Relaxed surfaces of Tl4As2O7 (C2/c)

Miller indices refer to the conventional cell with roughly a = 10.2 Å, b = 5.9 Å, c = 15.1 Å, beta = 90.3°. A slab's termination, or an adsorbate's site, needn't be the most stable one. Unless it was free, the lattice is the bulk crystal's, which may come from another functional.

A (001) slab (4 As, 14 O and 8 Tl atoms), relaxed in r2SCAN+rVV10 with the first 10 atoms held:
26
Lattice="5.9048 0 0 2.9465 5.1171 0 0 0 28.2283" pbc="T T F"
As 8.815 5.116 12.11
O 4.463 0.826 12.473
O 1.345 0.835 12.551
O 2.894 3.52 12.616
Tl 5.869 3.398 13.499
Tl 2.921 1.683 14.729
O 5.896 1.562 15.612
O 7.445 4.247 15.678
O 4.327 4.255 15.756
As 8.826 5.083 16.118
Tl 2.945 1.763 7.047
O 7.777 3.941 8.091
O 4.498 4.921 8.1
O 5.271 1.565 8.299
As 5.874 0.032 8.601
Tl 5.882 3.522 9.706
O 3.021 4.908 10.35
Tl 2.878 1.77 10.836
Tl 5.912 3.312 17.393
O 5.769 0.174 17.878
Tl 2.908 1.559 18.522
As 2.916 5.049 19.627
O 3.519 3.516 19.929
O 4.292 0.161 20.129
O 1.013 1.141 20.137
Tl 5.845 3.318 21.181
